Relaxed structures from a DFT study of BuOH adsorbed on bare W(110)

They can include metastable forms and reference structures, such as a clean host or a free molecule. Learned potentials proposed many of the starting structures, and made any amorphous part.

A slab (C4H10OW64), relaxed in r2SCAN+rVV10 with the first 32 atoms held:
79
Lattice="10.9511 0 0 -3.6504 10.3248 0 0 0 28" pbc="T T F"
W 0.913 1.291 5
W 3.65 1.291 5
W 6.388 1.291 5
W 9.126 1.291 5
W 0 3.872 5
W 2.738 3.872 5
W 5.476 3.872 5
W 8.213 3.872 5
W -0.913 6.453 5
W 1.825 6.453 5
W 4.563 6.453 5
W 7.301 6.453 5
W -1.825 9.034 5
W 0.913 9.034 5
W 3.65 9.034 5
W 6.388 9.034 5
W 0 0 7.235
W 2.738 0 7.235
W 5.476 0 7.235
W 8.213 0 7.235
W -0.913 2.581 7.235
W 1.825 2.581 7.235
W 4.563 2.581 7.235
W 7.301 2.581 7.235
W -1.825 5.162 7.235
W 0.913 5.162 7.235
W 3.65 5.162 7.235
W 6.388 5.162 7.235
W -2.738 7.744 7.235
W 0 7.744 7.235
W 2.738 7.744 7.235
W 5.476 7.744 7.235
W 0.912 1.29 9.478
W 3.65 1.29 9.478
W 6.389 1.291 9.474
W 9.126 1.29 9.479
W 0 3.871 9.476
W 2.738 3.874 9.479
W 5.463 3.881 9.483
W 8.213 3.87 9.474
W 1.837 6.444 9.483
W -0.912 6.453 9.475
W 4.562 6.454 9.475
W 7.302 6.453 9.476
W -1.826 9.033 9.482
W 0.912 9.034 9.475
W 3.65 9.036 9.475
W 6.388 9.034 9.478
W 8.214 0.004 11.645
W 1.812 2.562 11.633
W 4.553 2.559 11.622
W 7.299 2.579 11.639
W 10.035 2.578 11.644
W 0.896 5.15 11.626
W -1.823 5.162 11.638
W 6.398 5.171 11.625
W -2.732 7.747 11.644
W 0.005 7.741 11.643
W 2.745 7.76 11.622
W 5.484 7.761 11.63
W -0.913 10.319 11.649
W 1.825 10.323 11.641
W 0.001 0.001 11.65
W 3.647 5.169 11.752
O 3.538 5.093 13.948
H 3.214 4.216 14.196
H 6.296 5.041 14.191
H 4.986 2.94 14.558
H 7.482 2.85 14.594
H 4.553 6.686 14.677
C 4.399 5.651 14.984
C 5.7 4.898 15.111
C 5.546 3.409 15.383
C 6.888 2.705 15.504
H 6.767 1.631 15.646
H 6.283 5.373 15.908
H 3.823 5.631 15.913
H 7.47 3.103 16.339
H 4.95 3.255 16.29

A slab (C4H10OW64), relaxed in r2SCAN+rVV10 with the first 32 atoms held:
79
Lattice="10.9511 0 0 -3.6504 10.3248 0 0 0 28" pbc="T T F"
W 0.913 1.291 5
W 3.65 1.291 5
W 6.388 1.291 5
W 9.126 1.291 5
W 0 3.872 5
W 2.738 3.872 5
W 5.476 3.872 5
W 8.213 3.872 5
W -0.913 6.453 5
W 1.825 6.453 5
W 4.563 6.453 5
W 7.301 6.453 5
W -1.825 9.034 5
W 0.913 9.034 5
W 3.65 9.034 5
W 6.388 9.034 5
W 0 0 7.235
W 2.738 0 7.235
W 5.476 0 7.235
W 8.213 0 7.235
W -0.913 2.581 7.235
W 1.825 2.581 7.235
W 4.563 2.581 7.235
W 7.301 2.581 7.235
W -1.825 5.162 7.235
W 0.913 5.162 7.235
W 3.65 5.162 7.235
W 6.388 5.162 7.235
W -2.738 7.744 7.235
W 0 7.744 7.235
W 2.738 7.744 7.235
W 5.476 7.744 7.235
W 0.912 1.289 9.479
W 3.651 1.29 9.479
W 6.388 1.292 9.474
W 9.125 1.29 9.479
W -0.001 3.87 9.476
W 2.739 3.873 9.48
W 5.464 3.88 9.484
W 8.213 3.87 9.474
W 1.837 6.444 9.481
W -0.911 6.453 9.473
W 4.563 6.453 9.476
W 7.302 6.452 9.476
W -1.825 9.032 9.482
W 0.911 9.034 9.475
W 3.65 9.037 9.473
W 6.387 9.034 9.479
W 0.001 0.003 11.65
W 8.211 0.006 11.642
W 1.813 2.566 11.637
W 4.556 2.562 11.626
W 7.298 2.58 11.641
W 10.035 2.58 11.646
W 0.898 5.15 11.625
W -1.82 5.161 11.638
W 6.405 5.166 11.624
W -2.73 7.746 11.64
W 0.005 7.74 11.646
W 2.738 7.758 11.618
W 5.48 7.756 11.633
W -0.914 10.32 11.648
W 1.824 10.323 11.643
W 3.656 5.175 11.745
O 3.643 5.063 13.961
H 2.909 4.455 14.135
H 5.237 7.372 14.18
H 6.258 5.135 14.252
H 2.918 6.872 14.697
H 7.75 7.132 14.729
C 3.673 6.124 14.966
C 5.052 6.726 15.056
C 6.181 5.717 15.189
H 8.328 5.651 15.488
C 7.515 6.378 15.487
H 3.398 5.652 15.913
H 5.044 7.408 15.915
H 5.935 4.977 15.96
H 7.498 6.878 16.459

A slab (C4H10OW64), relaxed in r2SCAN+rVV10 with the first 32 atoms held:
79
Lattice="10.9511 0 0 -3.6504 10.3248 0 0 0 28" pbc="T T F"
W 0.913 1.291 5
W 3.65 1.291 5
W 6.388 1.291 5
W 9.126 1.291 5
W 0 3.872 5
W 2.738 3.872 5
W 5.476 3.872 5
W 8.213 3.872 5
W -0.913 6.453 5
W 1.825 6.453 5
W 4.563 6.453 5
W 7.301 6.453 5
W -1.825 9.034 5
W 0.913 9.034 5
W 3.65 9.034 5
W 6.388 9.034 5
W 0 0 7.235
W 2.738 0 7.235
W 5.476 0 7.235
W 8.213 0 7.235
W -0.913 2.581 7.235
W 1.825 2.581 7.235
W 4.563 2.581 7.235
W 7.301 2.581 7.235
W -1.825 5.162 7.235
W 0.913 5.162 7.235
W 3.65 5.162 7.235
W 6.388 5.162 7.235
W -2.738 7.744 7.235
W 0 7.744 7.235
W 2.738 7.744 7.235
W 5.476 7.744 7.235
W 0.912 1.292 9.478
W 3.651 1.289 9.475
W 6.389 1.292 9.474
W 9.126 1.292 9.479
W -0.003 3.873 9.475
W 2.738 3.872 9.476
W 5.464 3.879 9.484
W 8.213 3.872 9.474
W 1.836 6.444 9.482
W -0.911 6.454 9.476
W 4.562 6.453 9.479
W 7.302 6.454 9.478
W -1.824 9.035 9.482
W 0.912 9.033 9.473
W 3.651 9.036 9.475
W 6.389 9.035 9.48
W 8.211 0.003 11.646
W 1.811 2.574 11.625
W 4.563 2.567 11.632
W 7.305 2.584 11.639
W 10.033 2.579 11.642
W -1.824 5.163 11.643
W 0.9 5.159 11.625
W 6.407 5.174 11.623
W -2.736 7.744 11.648
W 0.005 7.743 11.644
W 2.744 7.763 11.623
W 5.481 7.756 11.64
W -0.913 10.318 11.639
W 1.826 10.322 11.637
W 7.297 10.321 11.648
W 3.652 5.158 11.742
H 4.52 2.578 14.026
O 3.618 5.221 13.995
H 3.733 6.178 14.111
H 2.123 3.029 14.352
H 2.942 0.636 14.643
H 5.537 4.71 14.633
C 4.497 4.533 14.934
C 4.182 3.063 14.966
C 2.724 2.712 15.219
C 2.532 1.225 15.471
H 1.476 0.968 15.563
H 4.824 2.617 15.735
H 4.317 4.985 15.913
H 2.344 3.296 16.065
H 3.046 0.91 16.383

A slab (C4H10OW64), relaxed in rev-vdW-DF2 with the first 32 atoms held:
79
Lattice="10.9873 0 0 -3.6624 10.3589 0 0 0 28.0924" pbc="T T F"
W 0.916 1.295 5.016
W 3.662 1.295 5.016
W 6.409 1.295 5.016
W 9.156 1.295 5.016
W 0 3.885 5.016
W 2.747 3.885 5.016
W 5.494 3.885 5.016
W 8.24 3.885 5.016
W -0.916 6.474 5.016
W 1.831 6.474 5.016
W 4.578 6.474 5.016
W 7.325 6.474 5.016
W -1.831 9.064 5.016
W 0.916 9.064 5.016
W 3.662 9.064 5.016
W 6.409 9.064 5.016
W 0 0 7.259
W 2.747 0 7.259
W 5.494 0 7.259
W 8.24 0 7.259
W -0.916 2.59 7.259
W 1.831 2.59 7.259
W 4.578 2.59 7.259
W 7.325 2.59 7.259
W -1.831 5.179 7.259
W 0.916 5.179 7.259
W 3.662 5.179 7.259
W 6.409 5.179 7.259
W -2.747 7.77 7.259
W 0 7.77 7.259
W 2.747 7.77 7.259
W 5.494 7.77 7.259
W 0.916 1.295 9.504
W 3.662 1.294 9.505
W 6.41 1.296 9.501
W 9.157 1.294 9.505
W 0 3.883 9.504
W 2.748 3.887 9.507
W 5.481 3.894 9.509
W 8.24 3.884 9.5
W -0.914 6.474 9.502
W 1.844 6.465 9.51
W 4.577 6.475 9.503
W 7.327 6.476 9.503
W -1.832 9.063 9.508
W 0.915 9.063 9.502
W 3.663 9.066 9.503
W 6.409 9.064 9.505
W 0.002 0.002 11.682
W 5.494 0 11.674
W 8.242 0.005 11.677
W 1.82 2.571 11.67
W 4.569 2.567 11.656
W 7.323 2.589 11.669
W 10.069 2.587 11.677
W -1.829 5.179 11.669
W 0.898 5.167 11.66
W 6.421 5.189 11.656
W -2.741 7.773 11.675
W 0.006 7.767 11.674
W 2.756 7.786 11.656
W 5.504 7.789 11.664
W -0.915 10.354 11.681
W 3.661 5.186 11.773
O 3.545 5.103 13.989
H 3.268 4.195 14.229
H 6.313 5.13 14.217
H 5.094 2.981 14.649
H 7.601 2.978 14.697
H 4.52 6.74 14.705
C 4.398 5.695 15.023
C 5.729 4.987 15.156
C 5.634 3.497 15.47
C 7.007 2.847 15.618
H 6.924 1.768 15.807
H 6.308 5.51 15.938
H 3.821 5.666 15.961
H 5.036 3.345 16.386
H 7.576 3.301 16.444

A slab (C4H10OW64), relaxed in vdW-DF2 with the first 32 atoms held:
79
Lattice="11.2424 0 0 -3.7475 10.5994 0 0 0 28.7448" pbc="T T F"
W 0.937 1.325 5.133
W 3.747 1.325 5.133
W 6.558 1.325 5.133
W 9.369 1.325 5.133
W 0 3.975 5.133
W 2.811 3.975 5.133
W 5.622 3.975 5.133
W 8.431 3.975 5.133
W -0.937 6.625 5.133
W 1.873 6.625 5.133
W 4.684 6.625 5.133
W 7.495 6.625 5.133
W -1.874 9.274 5.133
W 0.937 9.274 5.133
W 3.747 9.274 5.133
W 6.558 9.274 5.133
W 0 0 7.428
W 2.811 0 7.428
W 5.622 0 7.428
W 8.431 0 7.428
W -0.937 2.65 7.428
W 1.873 2.65 7.428
W 4.684 2.65 7.428
W 7.495 2.65 7.428
W -1.874 5.299 7.428
W 0.937 5.299 7.428
W 3.747 5.299 7.428
W 6.558 5.299 7.428
W -2.811 7.95 7.428
W 0 7.95 7.428
W 2.811 7.95 7.428
W 5.622 7.95 7.428
W 0.937 1.325 9.729
W 3.747 1.323 9.729
W 6.559 1.325 9.725
W 9.369 1.324 9.731
W -0.001 3.974 9.729
W 2.812 3.978 9.734
W 5.607 3.985 9.734
W 8.432 3.973 9.724
W -0.936 6.625 9.726
W 1.887 6.615 9.736
W 4.683 6.624 9.73
W 7.497 6.625 9.727
W -1.874 9.274 9.732
W 0.936 9.273 9.726
W 3.747 9.276 9.728
W 6.557 9.273 9.73
W 5.621 -0.001 11.949
W 1.859 2.628 11.944
W 4.675 2.623 11.93
W 7.49 2.651 11.946
W -1.874 5.298 11.947
W 0.915 5.284 11.933
W 6.571 5.311 11.928
W 0.006 7.946 11.949
W 2.819 7.967 11.932
W 5.632 7.968 11.942
W 0.001 0.001 11.959
W 8.433 0.006 11.954
W 10.3 2.645 11.954
W -2.805 7.952 11.952
W -0.938 10.593 11.955
W 3.75 5.303 12.056
O 3.596 5.211 14.365
H 3.2 4.359 14.622
H 6.343 5.059 14.87
H 4.616 6.792 15.175
H 4.953 2.991 15.261
H 7.447 2.799 15.488
C 4.407 5.771 15.488
C 5.686 4.978 15.746
C 5.467 3.491 16.092
C 6.791 2.751 16.362
H 3.75 5.786 16.361
H 6.612 1.697 16.585
H 6.211 5.478 16.57
H 4.809 3.41 16.966
H 7.324 3.194 17.207
